Relaxed structures from a DFT study of C on N's site next to P on Si's site in Si3N4 (P63/m)

They can include metastable forms, forms that only their symmetry keeps from distorting, and reference structures, such as a clean host or a free molecule. Many lattices were held, and may come from another functional. Learned potentials proposed many of the starting structures, and made any amorphous part.

A supercell with the defect (1 C, 47 N, 1 P and 35 Si atoms, charge +1, net moment 1 μB), relaxed in r2SCAN:
84
Lattice="3.8027 -6.5865 -5.8122 3.8027 6.5865 -5.8122 7.6055 0 5.8122" pbc="T T T"
N 6.218 -1.976 -9.45
N 9.963 -0.179 -9.439
N 6.588 2.181 -9.436
Si 5.391 -1.525 -7.991
Si 10.01 -1.154 -8.008
Si 7.393 2.662 -7.978
N 10.018 -0.221 -6.553
Si 7.816 -2.669 -6.535
N 6.228 -1.977 -6.533
Si 5.175 1.14 -6.539
Si 9.829 1.499 -6.544
N 6.59 2.142 -6.538
N 5.182 -4.592 -5.084
Si 3.591 -3.909 -5.08
N 3.804 -2.195 -5.057
N 8.618 -2.166 -5.08
N 11.409 -2.198 -5.111
Si 5.396 -1.527 -5.077
Si 12.998 -1.519 -5.095
Si 10.029 -1.158 -5.089
N 5.203 0.194 -5.084
N 12.822 0.207 -5.087
N 8.999 1.907 -5.087
Si 7.418 2.589 -5.087
N 4.785 4.427 -5.092
C 7.656 4.419 -5.085
Si 6.151 5.483 -5.087
Si 6.01 -5.042 -3.63
N 7.614 -4.391 -3.644
N 10.395 -4.406 -3.637
Si 7.817 -2.668 -3.628
N 6.222 -1.978 -3.604
N 2.397 -0.203 -3.625
N 10.016 -0.22 -3.628
Si 5.174 1.146 -3.639
Si 12.795 1.15 -3.629
Si 9.83 1.495 -3.631
N 6.593 2.139 -3.634
N 3.803 2.194 -3.632
N 11.41 2.199 -3.637
Si 3.999 3.91 -3.634
N 7.602 4.388 -2.271
N 5.191 -4.588 -2.169
Si 11.202 -3.909 -2.178
N 8.612 -2.165 -2.169
N 11.404 -2.198 -2.171
Si 5.379 -1.51 -2.165
Si 10.031 -1.155 -2.173
Si 2.401 -1.139 -2.17
N 5.204 0.203 -2.174
N 12.811 0.199 -2.182
N 8.993 1.975 -2.188
Si 7.403 2.658 -2.197
N 4.816 4.405 -2.183
Si 9.184 5.081 -2.194
N 3.79 -2.193 -2.095
N 10.016 4.61 -0.755
Si 8.993 -5.428 -0.721
N 7.607 -4.386 -0.73
N 10.391 -4.407 -0.725
Si 7.847 -2.682 -0.713
N 6.242 -1.919 -0.661
N 2.356 -0.177 -0.733
N 10.002 -0.204 -0.723
Si 5.194 1.173 -0.748
Si 2.206 1.546 -0.728
Si 9.818 1.519 -0.727
N 3.812 2.194 -0.713
N 6.596 2.18 -0.736
N 11.409 2.193 -0.728
Si 11.604 3.907 -0.734
N 8.645 -2.176 0.727
P 5.446 -1.464 0.726
Si 10.042 -1.143 0.732
N 5.275 0.19 0.725
N 8.982 1.968 0.724
Si 7.404 2.676 0.721
N 6.244 -1.916 2.114
Si 7.846 -2.685 2.165
Si 5.195 1.174 2.195
Si 9.816 1.524 2.18
N 8.608 -2.168 3.626
N 5.214 0.21 3.628
N 8.985 1.988 3.628

A supercell with the defect (1 C, 47 N, 1 P and 35 Si atoms, charge +1, net moment 1 μB), relaxed in HSE06:
84
Lattice="3.8027 -6.5865 -5.8122 3.8027 6.5865 -5.8122 7.6055 0 5.8122" pbc="T T T"
N 6.219 -1.976 -9.451
N 9.965 -0.178 -9.44
N 6.587 2.182 -9.436
Si 5.391 -1.527 -7.992
Si 10.011 -1.154 -8.01
Si 7.391 2.664 -7.978
N 10.018 -0.221 -6.554
Si 7.818 -2.669 -6.534
N 6.228 -1.978 -6.534
Si 5.173 1.139 -6.538
Si 9.828 1.499 -6.544
N 6.588 2.143 -6.538
N 5.18 -4.592 -5.083
Si 3.588 -3.908 -5.081
N 3.804 -2.195 -5.057
N 8.619 -2.167 -5.08
N 11.409 -2.198 -5.113
Si 5.397 -1.529 -5.077
Si 12.998 -1.521 -5.096
Si 10.03 -1.158 -5.09
N 5.202 0.193 -5.082
N 12.821 0.206 -5.087
N 8.999 1.907 -5.087
Si 7.416 2.586 -5.088
N 4.786 4.427 -5.091
C 7.657 4.419 -5.085
Si 6.15 5.486 -5.088
Si 6.009 -5.041 -3.629
N 7.614 -4.391 -3.643
N 10.394 -4.406 -3.638
Si 7.818 -2.669 -3.627
N 6.223 -1.978 -3.604
N 2.398 -0.203 -3.626
N 10.015 -0.22 -3.63
Si 5.172 1.145 -3.638
Si 12.793 1.15 -3.628
Si 9.83 1.496 -3.631
N 6.591 2.139 -3.635
N 3.803 2.193 -3.631
N 11.41 2.199 -3.636
Si 3.999 3.91 -3.633
N 7.602 4.388 -2.277
N 5.19 -4.588 -2.168
Si 11.2 -3.908 -2.179
N 8.614 -2.166 -2.169
N 11.404 -2.198 -2.172
Si 5.379 -1.512 -2.165
Si 10.032 -1.155 -2.174
Si 2.403 -1.139 -2.17
N 5.204 0.202 -2.173
N 12.81 0.198 -2.181
N 8.992 1.975 -2.187
Si 7.402 2.659 -2.199
N 4.817 4.405 -2.182
Si 9.184 5.08 -2.196
N 3.791 -2.193 -2.091
N 10.017 4.61 -0.757
Si 8.992 -5.429 -0.721
N 7.606 -4.386 -0.73
N 10.389 -4.407 -0.726
Si 7.849 -2.682 -0.712
N 6.243 -1.917 -0.661
N 2.359 -0.176 -0.733
N 10.003 -0.203 -0.724
Si 5.193 1.172 -0.747
Si 2.206 1.547 -0.727
Si 9.818 1.521 -0.726
N 3.812 2.194 -0.711
N 6.595 2.18 -0.737
N 11.409 2.193 -0.728
Si 11.605 3.906 -0.733
N 8.646 -2.176 0.728
P 5.451 -1.462 0.726
Si 10.044 -1.142 0.731
N 5.275 0.19 0.725
N 8.982 1.968 0.725
Si 7.403 2.677 0.72
N 6.245 -1.917 2.113
Si 7.849 -2.686 2.166
Si 5.194 1.173 2.196
Si 9.815 1.525 2.181
N 8.609 -2.168 3.627
N 5.213 0.21 3.629
N 8.984 1.988 3.63

A supercell with the defect (1 C, 47 N, 1 P and 35 Si atoms, charge +1, net moment 1 μB), relaxed in PBEsol:
84
Lattice="3.8027 -6.5865 -5.8122 3.8027 6.5865 -5.8122 7.6055 0 5.8122" pbc="T T T"
N 6.228 -1.988 -9.45
N 9.967 -0.163 -9.44
N 6.572 2.179 -9.435
Si 5.397 -1.541 -7.991
Si 10.019 -1.14 -8.011
Si 7.375 2.662 -7.975
N 10.025 -0.207 -6.554
Si 7.833 -2.671 -6.535
N 6.237 -1.989 -6.533
Si 5.164 1.125 -6.538
Si 9.821 1.514 -6.544
N 6.574 2.137 -6.537
N 5.171 -4.578 -5.084
Si 3.572 -3.907 -5.08
N 3.803 -2.195 -5.051
N 8.632 -2.162 -5.08
N 11.409 -2.197 -5.117
Si 5.403 -1.545 -5.075
Si 13.006 -1.534 -5.096
Si 10.038 -1.144 -5.09
N 5.196 0.178 -5.083
N 12.817 0.193 -5.088
N 8.989 1.917 -5.088
Si 7.401 2.598 -5.087
N 4.801 4.429 -5.092
C 7.656 4.419 -5.083
Si 6.168 5.493 -5.087
Si 6.003 -5.024 -3.631
N 7.614 -4.391 -3.646
N 10.38 -4.406 -3.637
Si 7.834 -2.671 -3.628
N 6.231 -1.992 -3.602
N 2.402 -0.189 -3.624
N 10.022 -0.207 -3.629
Si 5.163 1.131 -3.638
Si 12.783 1.137 -3.629
Si 9.823 1.511 -3.632
N 6.577 2.133 -3.635
N 3.804 2.193 -3.631
N 11.409 2.199 -3.637
Si 4.016 3.908 -3.634
N 7.602 4.387 -2.282
N 5.182 -4.574 -2.169
Si 11.184 -3.907 -2.178
N 8.626 -2.161 -2.17
N 11.404 -2.198 -2.17
Si 5.389 -1.529 -2.161
Si 2.411 -1.124 -2.167
Si 10.041 -1.142 -2.172
N 5.2 0.187 -2.174
N 12.805 0.184 -2.182
N 8.984 1.988 -2.188
Si 7.385 2.659 -2.199
N 4.831 4.408 -2.183
Si 9.195 5.065 -2.199
N 3.789 -2.194 -2.086
N 10.026 4.598 -0.756
Si 8.982 -5.442 -0.723
N 7.606 -4.386 -0.733
N 10.375 -4.409 -0.725
Si 7.864 -2.683 -0.713
N 6.254 -1.93 -0.66
N 2.361 -0.162 -0.731
N 10.007 -0.189 -0.723
Si 5.183 1.158 -0.746
Si 9.812 1.536 -0.727
Si 2.199 1.563 -0.727
N 3.811 2.195 -0.712
N 6.581 2.179 -0.737
N 11.41 2.193 -0.728
Si 11.623 3.904 -0.733
N 8.662 -2.173 0.727
P 5.445 -1.481 0.727
Si 10.053 -1.129 0.732
N 5.273 0.179 0.724
N 8.973 1.979 0.724
Si 7.388 2.678 0.72
N 6.257 -1.926 2.113
Si 7.864 -2.686 2.165
Si 5.184 1.16 2.193
Si 9.81 1.54 2.18
N 8.623 -2.164 3.627
N 5.209 0.196 3.627
N 8.975 1.999 3.628

A supercell with the defect (1 C, 47 N, 1 P and 35 Si atoms, charge +1, net moment 1 μB), relaxed in RPBE:
84
Lattice="3.8027 -6.5865 -5.8122 3.8027 6.5865 -5.8122 7.6055 0 5.8122" pbc="T T T"
N 6.228 -1.983 -9.45
N 9.963 -0.166 -9.44
N 6.577 2.176 -9.435
Si 5.397 -1.538 -7.991
Si 10.017 -1.142 -8.011
Si 7.378 2.661 -7.976
N 10.021 -0.21 -6.554
Si 7.83 -2.669 -6.535
N 6.237 -1.983 -6.533
Si 5.167 1.127 -6.538
Si 9.822 1.511 -6.544
N 6.578 2.135 -6.537
N 5.171 -4.584 -5.084
Si 3.575 -3.908 -5.08
N 3.803 -2.195 -5.051
N 8.627 -2.158 -5.081
N 11.409 -2.197 -5.116
Si 5.403 -1.541 -5.075
Si 13.006 -1.532 -5.096
Si 10.036 -1.146 -5.089
N 5.2 0.181 -5.083
N 12.823 0.195 -5.088
N 8.989 1.913 -5.087
Si 7.404 2.595 -5.087
N 4.798 4.43 -5.092
C 7.654 4.417 -5.083
Si 6.164 5.492 -5.087
Si 6.003 -5.028 -3.631
N 7.614 -4.39 -3.645
N 10.384 -4.409 -3.637
Si 7.831 -2.669 -3.628
N 6.231 -1.986 -3.603
N 2.398 -0.191 -3.624
N 10.018 -0.209 -3.629
Si 5.166 1.133 -3.638
Si 12.786 1.139 -3.629
Si 9.823 1.508 -3.631
N 6.582 2.131 -3.635
N 3.804 2.193 -3.631
N 11.41 2.199 -3.637
Si 4.014 3.909 -3.634
N 7.602 4.387 -2.28
N 5.182 -4.579 -2.169
Si 11.187 -3.908 -2.178
N 8.622 -2.158 -2.171
N 11.404 -2.198 -2.17
Si 5.387 -1.525 -2.163
Si 2.408 -1.126 -2.168
Si 10.038 -1.143 -2.173
N 5.203 0.19 -2.174
N 12.81 0.187 -2.182
N 8.984 1.983 -2.188
Si 7.388 2.657 -2.199
N 4.827 4.411 -2.183
Si 9.194 5.068 -2.197
N 3.789 -2.194 -2.087
N 10.026 4.602 -0.756
Si 8.985 -5.44 -0.722
N 7.607 -4.386 -0.732
N 10.38 -4.412 -0.725
Si 7.862 -2.683 -0.713
N 6.255 -1.926 -0.663
N 2.357 -0.164 -0.731
N 10.002 -0.192 -0.723
Si 5.186 1.161 -0.747
Si 9.812 1.532 -0.727
Si 2.199 1.56 -0.727
N 3.811 2.195 -0.712
N 6.585 2.176 -0.737
N 11.41 2.193 -0.728
Si 11.62 3.906 -0.733
N 8.658 -2.171 0.727
P 5.446 -1.478 0.727
Si 10.05 -1.131 0.732
N 5.275 0.183 0.724
N 8.972 1.974 0.724
Si 7.39 2.677 0.72
N 6.258 -1.923 2.116
Si 7.862 -2.686 2.165
Si 5.187 1.162 2.194
Si 9.81 1.537 2.18
N 8.619 -2.162 3.627
N 5.214 0.198 3.628
N 8.975 1.995 3.628
